AuFeI4 (I-4)

This crystal was built from AgFeI4 (I-4; itself a constructed crystal) by replacing Ag by Au.

We optimised the atoms and lattice with plane-wave r2SCAN in our DFT code, keeping the symmetry. We then ran the hybrid HSE06 (VASP) on the result. For comparison we relaxed it with PBEsol (our DFT code).

Computing times, on virtual CPUs of a shared AMD EPYC server
Method | k-points | One run
r2SCAN (our DFT code) | 8×8×8 | 5.1 min on 2 CPUs
PBEsol (our DFT code) | 8×8×8 | 2.9 min on 1 CPU
TASK (VASP) | 8×8×8 | not given
r2SCAN (our DFT code, second run) | 8×8×8 | 3.7 min on 2 CPUs
HSE06 (VASP) | 3×3×3 | not given
One run is the wall time to compute the 6-atom cell from scratch, at fixed geometry with those k-points, plus any analysis of its bands, orbitals and charges, which differs between methods. Semilocal runs correct the energies, forces and stresses of HSE06 (VASP) for a coarse k-mesh, and a single run's time leaves them out.

Spin-orbit coupling is left out of the properties listed below, though the crystal holds I. The formation energy's elemental references include the I2 molecule. The HSE06 k-mesh is coarse, which can put its gap about 0.05 eV off. Bulk AuFeI4 was computed with parallel spins. At its relaxed geometry under PBEsol, the lower of two antiparallel starts ends about 75 meV per magnetic atom lower, so the moment, gap and stability given are not the ground state's.

The crystal is tetragonal (I-4). Its primitive cell in extended XYZ format, in Å:
6
Lattice="-3.1575 3.1575 5.8825 3.1575 -3.1575 5.8825 3.1575 3.1575 -5.8825" pbc="T T T"
Fe 3.158 0 2.941
Au 0 0 0
I 1.584 -1.439 4.363
I 1.718 1.573 1.519
I 1.573 4.597 -1.519
I 1.439 1.584 7.402

At 0 K, r2SCAN finds no imaginary vibration at the zone centre, though the machine-learned potential MACE-MPA-0 finds a vibration that is very soft or unstable.

Band gap (eV): r2SCAN gives 0.36, HSE06 gives 1.32, PBEsol gives 0.00
Formation energy (eV/atom): r2SCAN gives −0.387, PBEsol gives −0.262
Spin moment per atom (μB): r2SCAN gives 0.83, HSE06 gives 0.83, PBEsol gives 0.81
Volume per atom (Å³): r2SCAN gives 39.10, PBEsol gives 35.72

In r2SCAN the valence edge is mainly I p; the conduction edge is mainly Fe d. The machine-learned potential MACE-MPA-0 disagrees on the volume per atom, giving 43.65 Å³. PBEsol+DMFT in the program w2dynamics has no result, as it moved more charge than its fixed density allows.